Relaxed structures: In0.5Ga0.5P/In0.3125Al0.5625Ga0.125As0.3125P0.6875 on GaAs(001)

Each layer is strained to the substrate's lattice, and an alloy is one quasirandom cell.

Bulk In0.3125Al0.5625Ga0.125As0.3125P0.6875, strained in its (001) plane (9 Al, 5 As, 2 Ga, 5 In and 11 P atoms), relaxed in r2SCAN+rVV10:
32
Lattice="7.9917 0 0 0 7.9917 0 0 0 11.2877" pbc="T T T"
In 4.04 4.024 0.706
Al 7.965 4.018 0.695
Ga 0.002 7.949 0.656
In 3.99 7.957 0.656
P 1.892 4.084 2.06
P 1.895 7.905 2.076
As 6.092 0 2.194
P 6.121 3.995 2.167
In 1.906 2.009 3.517
Al 6.035 5.932 3.503
Ga 1.93 5.983 3.468
Al 6.082 2.063 3.554
As 3.99 5.884 4.823
As 4.083 2.111 4.937
As 7.97 5.986 4.97
P 7.893 2.015 5.075
Al 7.917 0.019 6.362
Al 4.018 4.032 6.426
Al 7.969 3.989 6.401
In 4.073 7.96 6.382
P 1.981 4.092 7.684
P 6.017 4.004 7.794
As 1.888 7.901 7.769
P 6.116 0.001 7.886
Al 6.051 2.017 9.177
In 1.954 2.062 9.193
Al 1.946 5.93 9.18
Al 6.044 5.979 9.158
P 4.004 5.973 10.379
P 4.104 2.011 10.493
P 7.976 5.958 10.577
P 7.898 2.013 10.688

A superlattice of the two layers (12 Al, 9 As, 16 Ga, 20 In and 39 P atoms), relaxed in r2SCAN:
96
Lattice="7.9917 0 0 0 7.9917 0 0 0 33.932" pbc="T T T"
Ga 4.001 4.029 0.648
In 7.959 0.008 0.715
Ga 7.967 3.995 0.67
Ga 4.022 7.953 0.666
P 1.996 3.989 1.922
P 2.118 0.009 2.035
P 5.976 4.093 2.005
P 5.865 7.886 2.136
In 2.05 2.038 3.517
In 5.944 2.035 3.501
Ga 5.949 5.947 3.482
In 2.026 5.957 3.498
P 7.872 5.989 4.841
P 7.99 1.99 4.963
P 4.103 5.883 4.958
P 4.002 2.109 5.1
Ga 4.038 4.04 6.434
In 7.956 4.03 6.429
In 7.946 7.947 6.435
In 4.032 7.951 6.432
P 2.111 4.106 7.786
P 5.884 4.002 7.902
P 1.998 7.878 7.909
P 5.985 0.004 8.024
Ga 2.047 5.95 9.247
In 2.045 2.035 9.252
Ga 5.949 2.04 9.269
Ga 5.957 5.961 9.257
P 0.004 5.878 10.483
P 7.887 2.119 10.589
P 4.005 5.987 10.636
P 4.106 2 10.743
Ga 7.955 4.037 11.946
In 7.966 7.96 11.915
Ga 4.036 4.028 12.009
Ga 4.042 7.955 12.009
P 1.973 4.003 13.215
P 2.076 0 13.299
P 6.025 4.104 13.352
P 5.939 7.887 13.42
In 1.969 2.026 14.78
In 6.026 2.014 14.808
In 1.977 5.971 14.792
Ga 6.017 5.982 14.803
P 4.1 5.962 16.153
P 3.985 2.022 16.253
P 7.892 5.988 16.276
P 0.015 1.993 16.393
In 4.028 4.023 17.744
Al 7.969 4.022 17.652
Ga 0.001 7.951 17.657
In 3.993 7.96 17.674
P 6.138 3.98 19.147
P 1.868 4.103 19.056
P 1.89 7.884 19.077
As 6.098 0.017 19.196
In 1.899 2.007 20.49
Al 6.041 5.927 20.475
Ga 1.919 5.981 20.476
Al 6.089 2.069 20.553
As 3.996 5.88 21.8
As 4.077 2.116 21.912
As 7.957 5.985 21.96
P 7.898 2.017 22.062
Al 7.915 0.02 23.338
Al 4.018 4.032 23.401
Al 7.967 3.989 23.38
In 4.075 7.96 23.352
P 1.98 4.095 24.654
As 1.886 7.9 24.736
P 6.015 4.003 24.764
P 6.117 0.002 24.855
Al 6.053 2.018 26.138
Al 1.942 5.93 26.144
Al 6.047 5.979 26.119
In 1.947 2.062 26.155
P 4.004 5.981 27.325
P 4.104 2.004 27.437
P 7.974 5.952 27.543
P 7.893 2.023 27.655
In 4.041 4.024 28.915
Ga 0.003 7.951 28.891
In 3.994 7.958 28.892
Al 7.958 4.02 28.964
P 1.92 4.072 30.288
P 1.896 7.911 30.301
P 6.082 4.004 30.414
As 6.095 7.988 30.427
Ga 1.967 5.981 31.67
In 1.938 2.006 31.758
Al 6.053 2.057 31.775
Al 6.011 5.942 31.751
As 0.012 5.912 33.12
As 3.974 5.995 33.107
As 4.094 1.993 33.225
P 7.883 2.092 33.233
